Relaxed structures from a DFT study of these cases:
- the reaction Mg(HCOO)* + HCOOH(g) → Mg(HCOO)2* + H* (on O) at a top Mg atom (originally bonded to 5 O) on bare MgO(100)
- the reaction Mg(HCOO)2* + 2 H* (on O) → Mg vacancy holding 2 H + Mg(HCOO)2(g) at a top Mg atom (originally bonded to 5 O) on bare MgO(100)
- the reaction Mg* + 2 HCOOH(g) → Mg vacancy holding 2 H + Mg(HCOO)2(g) at a top Mg atom (originally bonded to 5 O) on bare MgO(100)
- the etch reaction MgO(s) + 2 HCOOH(g) → Mg(HCOO)2(g) + H2O(g) of bulk MgO (Fm-3m)
- a top Mg atom (originally bonded to 5 O) carrying 1 HCOO (the surface has 1 H on its O atoms) on bare MgO(100)
- a top Mg atom (originally bonded to 5 O) carrying 2 HCOO (the surface has 2 H on its O atoms) on bare MgO(100)

They can include metastable forms and reference structures, such as a clean host or a free molecule. Learned potentials proposed many of the starting structures, and made any amorphous part.

A slab (C2H4Mg48O52), relaxed in r2SCAN+rVV10 with the first 32 atoms held:
106
Lattice="11.8655 0 0 0 11.8655 0 0 0 25" pbc="T T F"
O 1.464 1.476 6
O 4.431 1.476 6
O 7.397 1.476 6
O 10.364 1.476 6
Mg 2.948 2.96 6.04
Mg 5.915 2.96 6.04
Mg 8.881 2.96 6.04
Mg 11.847 2.96 6.04
O 1.464 4.442 6
O 4.431 4.442 6
O 7.397 4.442 6
O 10.364 4.442 6
Mg 2.948 5.926 6.04
Mg 5.915 5.926 6.04
Mg 8.881 5.926 6.04
Mg 11.847 5.926 6.04
O 1.464 7.408 6
O 4.431 7.408 6
O 7.397 7.408 6
O 10.364 7.408 6
Mg 2.948 8.892 6.04
Mg 5.915 8.892 6.04
Mg 8.881 8.892 6.04
Mg 11.847 8.892 6.04
O 1.464 10.375 6
O 4.431 10.375 6
O 7.397 10.375 6
O 10.364 10.375 6
Mg 2.948 11.859 6.04
Mg 5.915 11.859 6.04
Mg 8.881 11.859 6.04
Mg 11.847 11.859 6.04
O 2.966 0.024 8.146
Mg 1.459 1.471 8.108
Mg 4.48 1.501 8.084
Mg 7.37 1.499 8.147
Mg 10.361 1.467 8.099
O 5.891 2.952 8.08
O 8.894 2.96 8.114
O 11.857 2.96 8.111
Mg 4.473 4.423 8.128
Mg 10.352 4.448 8.104
Mg 1.454 4.458 8.107
O 2.941 5.923 8.125
O 8.874 5.915 8.13
O 11.844 5.931 8.112
Mg 1.454 7.423 8.104
Mg 4.44 7.405 8.13
Mg 7.395 7.394 8.129
Mg 10.352 7.406 8.116
O 2.941 8.905 8.116
O 5.914 8.897 8.12
O 8.887 8.886 8.111
O 11.845 8.893 8.113
Mg 1.459 10.369 8.108
Mg 4.445 10.388 8.135
Mg 7.403 10.376 8.122
Mg 10.361 10.367 8.107
O 8.893 11.846 8.105
O 11.858 11.854 8.111
O 5.898 0.007 8.168
O 2.962 2.948 8.156
Mg 7.356 4.405 8.183
O 5.906 5.914 8.17
O 7.486 1.43 10.174
O 1.451 1.47 10.235
O 10.395 1.467 10.215
Mg 8.968 2.94 10.166
Mg 2.802 2.984 10.179
Mg 11.824 2.962 10.186
O 10.375 4.439 10.222
O 1.423 4.461 10.236
O 4.241 4.54 10.24
Mg 8.883 5.917 10.216
Mg 11.818 5.931 10.192
Mg 2.868 6.031 10.179
O 1.437 7.434 10.231
O 4.404 7.449 10.217
O 7.417 7.421 10.224
O 10.364 7.405 10.237
Mg 2.953 8.909 10.197
Mg 5.917 8.89 10.204
Mg 8.884 8.879 10.196
Mg 11.834 8.892 10.195
O 7.432 10.338 10.225
O 1.452 10.371 10.233
O 4.422 10.406 10.239
O 10.375 10.37 10.229
Mg 2.883 11.798 10.192
Mg 8.915 11.84 10.177
Mg 11.835 11.854 10.189
O 7.441 4.407 10.311
Mg 6.023 11.771 10.349
Mg 5.959 6.01 10.363
O 4.311 1.543 10.498
Mg 6.416 2.842 11.044
H 4.543 4.245 11.133
H 4.509 1.368 11.437
O 5.921 0.451 12.383
O 5.773 5.82 12.442
O 5.14 3.677 12.489
O 7.318 2.143 12.829
C 5.471 4.78 13.046
C 6.793 1.044 13.092
H 7.102 0.533 14.021
H 5.465 4.789 14.147

A slab (C2H4Mg48O52), relaxed in r2SCAN+rVV10 with the first 32 atoms held:
106
Lattice="11.8655 0 0 0 11.8655 0 0 0 25" pbc="T T F"
O 1.464 1.476 6
O 4.431 1.476 6
O 7.397 1.476 6
O 10.364 1.476 6
Mg 2.948 2.96 6.04
Mg 5.915 2.96 6.04
Mg 8.881 2.96 6.04
Mg 11.847 2.96 6.04
O 1.464 4.442 6
O 4.431 4.442 6
O 7.397 4.442 6
O 10.364 4.442 6
Mg 2.948 5.926 6.04
Mg 5.915 5.926 6.04
Mg 8.881 5.926 6.04
Mg 11.847 5.926 6.04
O 1.464 7.408 6
O 4.431 7.408 6
O 7.397 7.408 6
O 10.364 7.408 6
Mg 2.948 8.892 6.04
Mg 5.915 8.892 6.04
Mg 8.881 8.892 6.04
Mg 11.847 8.892 6.04
O 1.464 10.375 6
O 4.431 10.375 6
O 7.397 10.375 6
O 10.364 10.375 6
Mg 2.948 11.859 6.04
Mg 5.915 11.859 6.04
Mg 8.881 11.859 6.04
Mg 11.847 11.859 6.04
O 2.966 0.023 8.146
Mg 1.459 1.471 8.108
Mg 4.48 1.502 8.085
Mg 7.37 1.499 8.148
Mg 10.361 1.467 8.099
O 5.891 2.952 8.08
O 8.894 2.96 8.114
O 11.857 2.96 8.111
Mg 4.473 4.423 8.128
Mg 10.353 4.449 8.104
Mg 1.454 4.458 8.107
O 2.941 5.923 8.125
O 8.874 5.915 8.131
O 11.844 5.932 8.112
Mg 1.454 7.423 8.104
Mg 4.44 7.405 8.13
Mg 7.395 7.394 8.129
Mg 10.352 7.406 8.116
O 2.941 8.905 8.116
O 5.914 8.897 8.12
O 8.887 8.886 8.111
O 11.845 8.893 8.113
Mg 1.459 10.369 8.108
Mg 4.445 10.388 8.135
Mg 7.402 10.376 8.122
Mg 10.361 10.367 8.107
O 8.893 11.846 8.105
O 11.858 11.854 8.111
O 5.899 0.007 8.168
O 2.962 2.948 8.156
Mg 7.355 4.405 8.183
O 5.906 5.913 8.171
O 7.486 1.431 10.175
O 1.45 1.47 10.234
O 10.396 1.467 10.215
Mg 8.97 2.941 10.165
Mg 2.802 2.984 10.179
Mg 11.825 2.962 10.186
O 10.376 4.439 10.222
O 1.423 4.46 10.236
O 4.24 4.539 10.241
Mg 8.883 5.917 10.216
Mg 11.818 5.931 10.192
Mg 2.868 6.031 10.179
O 1.437 7.434 10.231
O 4.404 7.448 10.217
O 7.417 7.421 10.224
O 10.364 7.405 10.237
Mg 2.953 8.909 10.197
Mg 5.917 8.89 10.204
Mg 8.884 8.879 10.196
Mg 11.835 8.892 10.195
O 7.432 10.339 10.226
O 1.452 10.371 10.233
O 4.422 10.406 10.239
O 10.375 10.37 10.229
Mg 2.882 11.798 10.192
Mg 8.915 11.841 10.177
Mg 11.835 11.854 10.189
O 7.442 4.407 10.313
Mg 6.022 11.771 10.349
Mg 5.959 6.01 10.362
O 4.308 1.541 10.497
Mg 6.422 2.842 11.051
H 4.545 4.243 11.131
H 4.508 1.37 11.436
O 5.922 0.456 12.383
O 5.772 5.821 12.442
O 5.143 3.676 12.49
O 7.324 2.142 12.833
C 5.471 4.781 13.046
C 6.795 1.044 13.093
H 7.103 0.53 14.021
H 5.462 4.791 14.147

A slab (C2H4Mg48O52), relaxed in r2SCAN+rVV10 with the first 32 atoms held:
106
Lattice="11.8655 0 0 0 11.8655 0 0 0 25" pbc="T T F"
O 1.464 1.476 6
O 4.431 1.476 6
O 7.397 1.476 6
O 10.364 1.476 6
Mg 2.948 2.96 6.04
Mg 5.915 2.96 6.04
Mg 8.881 2.96 6.04
Mg 11.847 2.96 6.04
O 1.464 4.442 6
O 4.431 4.442 6
O 7.397 4.442 6
O 10.364 4.442 6
Mg 2.948 5.926 6.04
Mg 5.915 5.926 6.04
Mg 8.881 5.926 6.04
Mg 11.847 5.926 6.04
O 1.464 7.408 6
O 4.431 7.408 6
O 7.397 7.408 6
O 10.364 7.408 6
Mg 2.948 8.892 6.04
Mg 5.915 8.892 6.04
Mg 8.881 8.892 6.04
Mg 11.847 8.892 6.04
O 1.464 10.375 6
O 4.431 10.375 6
O 7.397 10.375 6
O 10.364 10.375 6
Mg 2.948 11.859 6.04
Mg 5.915 11.859 6.04
Mg 8.881 11.859 6.04
Mg 11.847 11.859 6.04
Mg 7.416 1.424 8.022
O 8.867 0.011 8.147
Mg 1.456 1.466 8.107
Mg 10.359 1.464 8.123
O 2.942 2.955 8.119
O 5.949 2.956 8.099
O 8.866 2.978 8.128
O 11.838 2.963 8.11
Mg 1.468 4.449 8.105
Mg 7.375 4.45 8.097
Mg 10.372 4.456 8.109
O 2.955 5.913 8.132
O 8.874 5.92 8.137
O 11.847 5.932 8.111
Mg 1.473 7.411 8.118
Mg 4.433 7.4 8.131
Mg 7.387 7.414 8.137
Mg 10.374 7.427 8.107
O 2.94 8.889 8.112
O 5.91 8.892 8.115
O 8.887 8.897 8.113
O 11.849 8.894 8.114
Mg 1.463 10.37 8.114
Mg 4.427 10.379 8.128
Mg 7.39 10.387 8.146
Mg 10.356 10.381 8.125
O 2.938 11.858 8.121
O 11.837 11.855 8.113
O 5.912 0.013 8.152
Mg 4.441 1.484 8.165
Mg 4.464 4.415 8.193
O 5.926 5.905 8.177
H 6.689 2.445 9.443
O 7.162 1.88 10.134
O 1.405 1.473 10.223
O 10.333 1.485 10.208
Mg 2.843 2.949 10.162
Mg 8.98 2.977 10.174
Mg 11.839 2.963 10.187
O 1.443 4.443 10.225
O 10.384 4.462 10.23
Mg 0.003 5.933 10.191
Mg 2.941 5.921 10.217
Mg 8.961 6.042 10.2
O 1.464 7.405 10.238
O 4.406 7.424 10.22
O 10.391 7.434 10.231
O 7.419 7.454 10.222
Mg 2.945 8.886 10.198
Mg 5.91 8.907 10.201
Mg 8.873 8.917 10.193
Mg 11.856 8.896 10.201
O 1.451 10.372 10.234
O 4.401 10.354 10.227
O 7.392 10.395 10.204
O 10.381 10.362 10.239
Mg 2.9 11.833 10.211
Mg 11.837 11.856 10.194
O 4.286 1.448 10.289
O 4.386 4.386 10.32
O 7.568 4.579 10.374
Mg 5.866 6.021 10.382
Mg 5.839 11.804 10.357
Mg 8.941 11.779 10.398
Mg 5.473 2.795 11.045
H 7.27 4.323 11.265
O 8.412 0.444 12.284
O 6.162 0.5 12.297
O 5.945 5.862 12.464
O 6.204 3.648 12.683
C 7.297 0.587 12.839
C 5.995 4.821 13.137
H 7.307 0.827 13.917
H 5.872 4.899 14.23

A slab (C2H4Mg48O52), relaxed in r2SCAN+rVV10 with the first 32 atoms held:
106
Lattice="11.8655 0 0 0 11.8655 0 0 0 25" pbc="T T F"
O 1.464 1.476 6
O 4.431 1.476 6
O 7.397 1.476 6
O 10.364 1.476 6
Mg 2.948 2.96 6.04
Mg 5.915 2.96 6.04
Mg 8.881 2.96 6.04
Mg 11.847 2.96 6.04
O 1.464 4.442 6
O 4.431 4.442 6
O 7.397 4.442 6
O 10.364 4.442 6
Mg 2.948 5.926 6.04
Mg 5.915 5.926 6.04
Mg 8.881 5.926 6.04
Mg 11.847 5.926 6.04
O 1.464 7.408 6
O 4.431 7.408 6
O 7.397 7.408 6
O 10.364 7.408 6
Mg 2.948 8.892 6.04
Mg 5.915 8.892 6.04
Mg 8.881 8.892 6.04
Mg 11.847 8.892 6.04
O 1.464 10.375 6
O 4.431 10.375 6
O 7.397 10.375 6
O 10.364 10.375 6
Mg 2.948 11.859 6.04
Mg 5.915 11.859 6.04
Mg 8.881 11.859 6.04
Mg 11.847 11.859 6.04
O 8.871 0.006 8.136
Mg 1.474 1.474 8.122
Mg 10.362 1.468 8.113
O 5.916 2.974 8.065
O 8.87 2.961 8.15
O 11.846 2.958 8.12
Mg 1.481 4.432 8.131
Mg 4.467 4.401 8.126
Mg 7.355 4.415 8.128
Mg 10.367 4.444 8.117
O 2.962 5.914 8.135
O 8.88 5.922 8.128
O 11.851 5.93 8.117
Mg 1.459 7.417 8.104
Mg 4.433 7.405 8.12
Mg 7.399 7.407 8.121
Mg 10.373 7.421 8.104
O 2.938 8.888 8.106
O 5.916 8.888 8.108
O 8.89 8.897 8.11
O 11.845 8.897 8.112
Mg 1.46 10.378 8.108
Mg 4.42 10.371 8.096
Mg 7.405 10.376 8.101
Mg 10.362 10.383 8.116
O 5.923 11.848 8.116
O 2.94 11.85 8.11
O 11.841 11.856 8.115
Mg 4.461 1.511 8.155
Mg 7.348 1.512 8.162
O 2.96 2.969 8.168
O 5.911 5.911 8.183
Mg 5.896 11.746 10.148
O 1.438 1.449 10.233
O 4.413 1.375 10.198
O 10.368 1.471 10.237
Mg 8.947 2.915 10.19
Mg 11.856 2.962 10.199
O 10.385 4.448 10.24
O 1.468 4.454 10.237
Mg 11.858 5.924 10.195
Mg 2.876 6.005 10.181
Mg 8.969 6.013 10.182
O 1.449 7.427 10.228
O 4.404 7.445 10.213
O 10.388 7.431 10.231
O 7.43 7.452 10.214
Mg 2.945 8.904 10.186
Mg 5.912 8.902 10.186
Mg 8.882 8.915 10.189
Mg 11.849 8.903 10.194
O 4.423 10.344 10.208
O 1.46 10.369 10.23
O 7.396 10.365 10.219
O 10.361 10.379 10.24
Mg 2.938 11.824 10.181
Mg 8.877 11.845 10.22
Mg 11.843 11.855 10.197
Mg 2.882 2.876 10.33
O 7.566 4.55 10.262
Mg 5.919 6.087 10.33
O 7.394 1.447 10.367
O 4.39 4.558 10.362
H 7.201 4.27 11.128
Mg 5.804 2.334 11.216
H 4.356 4.372 11.313
O 3.503 2.958 12.373
O 5.939 5.857 12.417
O 6.539 3.709 12.524
O 5.026 1.419 12.928
C 6.22 4.825 13.048
C 3.945 2.015 13.103
H 3.316 1.71 13.958
H 6.213 4.862 14.149
